Relaxed structures: In0.3125Ga0.6875P/GaAs on AlAs(001)

Each layer is strained to the substrate's lattice, and an alloy is one quasirandom cell.

A superlattice of the two layers (As24Ga39In9P24), relaxed in r2SCAN:
96
Lattice="8.0115 0 0 0 8.0115 0 0 0 33.3934" pbc="T T T"
In 0.027 4.023 0.725
Ga 3.974 4.03 0.74
In 0.033 7.993 0.722
In 3.973 7.997 0.723
P 5.913 4.099 2.094
P 2.091 4.002 2.21
P 6.009 7.916 2.179
P 2.003 0.005 2.296
In 5.994 2.021 3.538
Ga 5.99 5.99 3.506
Ga 2.021 2.017 3.577
Ga 2.017 5.994 3.552
P 7.987 5.988 4.829
P 0.086 2.011 4.946
P 4.027 6.005 4.852
P 3.921 2.002 4.971
Ga 4.008 4.039 6.198
Ga 8.008 4.035 6.196
Ga 4.008 7.973 6.2
Ga 8.008 7.971 6.198
P 5.992 -0.001 7.538
P 6.007 4.004 7.514
P 2.003 4.109 7.455
P 2.014 7.904 7.479
Ga 2.017 5.991 8.842
Ga 5.994 5.992 8.845
In 2.022 2.016 8.861
Ga 5.99 2.02 8.862
P 0.011 6.006 10.096
P 7.91 1.999 10.216
P 3.993 5.92 10.18
P 4.106 2.102 10.301
In 0.004 4.045 11.668
Ga 4.011 4.053 11.656
In 0.005 7.967 11.671
In 4.008 7.977 11.662
P 2.106 4.011 13.104
P 5.911 4.129 13.06
P 2.011 0.002 13.203
P 6.01 7.893 13.162
Ga 2.032 2.027 14.468
In 5.992 2.031 14.465
Ga 2.029 5.991 14.467
Ga 5.989 5.985 14.506
P 0.104 2.027 15.843
P 0.014 5.982 15.779
P 3.997 6.003 15.825
P 3.912 2.008 15.891
Ga 0.03 4.019 17.139
Ga 0.029 7.997 17.096
Ga 3.984 7.997 17.145
Ga 3.983 4.02 17.155
As 6.023 0 18.501
As 6.016 4.005 18.518
As 2.002 4.023 18.572
As 1.994 7.994 18.553
Ga 2.001 1.999 19.938
Ga 6.015 2 19.919
Ga 6.015 6.012 19.919
Ga 2 6.012 19.968
As 4.012 2 21.33
As 8.009 2.002 21.336
As 4.019 6.011 21.34
As 8.001 6.01 21.346
Ga 4.01 0.002 22.739
Ga 8.008 0.002 22.74
Ga 4.01 4.004 22.739
Ga 8.008 4.004 22.74
As 2.002 0 24.137
As 6.01 0.001 24.144
As 2.001 4.006 24.142
As 6.011 4.005 24.148
Ga 1.999 2 25.544
Ga 6.011 2 25.546
Ga 1.999 6.012 25.547
Ga 6.011 6.012 25.548
As 4.007 2 26.936
As 4.006 6.011 26.942
As 8.009 1.994 26.954
As 8.01 6.02 26.96
Ga 4.007 0.004 28.343
Ga 4.008 4.002 28.332
Ga 8.007 4.004 28.343
Ga 8.006 0.005 28.387
As 2.007 3.998 29.723
As 6.001 4.003 29.742
As 2.026 0.011 29.765
As 5.98 0.003 29.783
Ga 2.022 5.991 31.123
Ga 2.024 2.025 31.164
Ga 5.98 2.023 31.178
Ga 5.98 5.989 31.167
As 0.003 2.004 32.514
As 0.018 6.006 32.477
As 3.995 2.102 32.619
As 3.975 5.916 32.579
